Relaxed surfaces of MnSi (P213)

Miller indices refer to the conventional cell with roughly a = 4.6 Å. A slab's termination, or an adsorbate's site, needn't be the most stable one. Unless it was free, the lattice is the bulk crystal's, which may come from another functional.

A (100) slab (8 Mn and 8 Si atoms, net moment 18.7 μB), relaxed in r2SCAN:
16
Lattice="4.5565 0 0 0 4.5565 0 0 0 22.1252" pbc="T T F"
Mn 2.939 1.789 7.187
Si 0.649 2.755 7.257
Si 2.723 4.11 7.995
Mn 0.515 0.497 8.12
Si 1.839 1.83 9.529
Mn 4.065 2.77 9.451
Si 4.096 0.433 10.318
Mn 1.766 4.044 10.39
Mn 2.791 1.766 11.735
Si 0.46 2.711 11.807
Si 2.717 4.108 12.596
Mn 0.491 0.491 12.674
Mn 4.042 2.775 14.005
Si 1.834 1.832 14.13
Si 3.907 0.476 14.868
Mn 1.618 4.067 14.938

A (100) slab with O added as an adsorbate (16 Mn, 1 O and 16 Si atoms, net moment 37.9 μB), relaxed in r2SCAN with the first 16 atoms held:
33
Lattice="4.5565 4.5565 0 -4.5565 4.5565 0 0 0 22.1252" pbc="T T F"
Mn -1.618 1.789 5.937
Mn -1.618 6.345 5.937
Si 0.649 2.755 6.007
Si 0.649 7.311 6.007
Si -1.834 4.11 6.745
Si 2.723 4.11 6.745
Mn -4.042 5.053 6.87
Mn 0.515 5.053 6.87
Mn -0.491 2.77 8.201
Mn -0.491 7.326 8.201
Si -2.717 6.386 8.279
Si 1.839 6.386 8.279
Mn -2.791 4.044 9.14
Mn 1.766 4.044 9.14
Si -0.46 4.99 9.068
Si 4.096 4.99 9.068
Mn -1.768 6.305 10.448
Si 0.457 2.69 10.543
Mn 2.776 6.308 10.516
Si 0.445 7.28 10.561
Si 2.714 4.057 11.329
Si -1.877 4.135 11.382
Mn 0.495 5.047 11.431
Mn 0.453 0.48 11.502
Mn -0.528 2.805 12.692
Si 1.844 1.853 12.78
Mn -0.5 7.313 12.787
Si 1.841 6.396 12.933
Si -0.594 5.01 13.648
Mn 1.621 4.027 13.722
Si 3.877 5.091 13.679
Mn -2.879 4.07 13.822
O -4.21 4.861 14.931

A (100) slab (16 Mn and 16 Si atoms, net moment 37.3 μB), relaxed in r2SCAN with the first 16 atoms held:
32
Lattice="4.5565 4.5565 0 -4.5565 4.5565 0 0 0 22.1252" pbc="T T F"
Mn -1.618 1.789 5.937
Mn -1.618 6.345 5.937
Si 0.649 2.755 6.007
Si 0.649 7.311 6.007
Si -1.834 4.11 6.745
Si 2.723 4.11 6.745
Mn -4.042 5.053 6.87
Mn 0.515 5.053 6.87
Mn -0.491 2.77 8.201
Mn -0.491 7.326 8.201
Si -2.717 6.386 8.279
Si 1.839 6.386 8.279
Mn -2.791 4.044 9.14
Mn 1.766 4.044 9.14
Si -0.46 4.99 9.068
Si 4.096 4.99 9.068
Mn -1.768 6.322 10.49
Mn 2.787 6.323 10.488
Si 0.457 2.714 10.561
Si 0.459 7.269 10.558
Si -1.84 4.107 11.344
Mn 0.488 0.493 11.427
Si 2.714 4.111 11.351
Mn 0.487 5.051 11.426
Mn -0.522 2.777 12.752
Mn -0.519 7.33 12.755
Si 1.824 1.835 12.887
Si 1.832 6.384 12.888
Si -0.649 5.03 13.618
Si 3.906 5.035 13.62
Mn -2.938 4.066 13.685
Mn 1.614 4.068 13.687
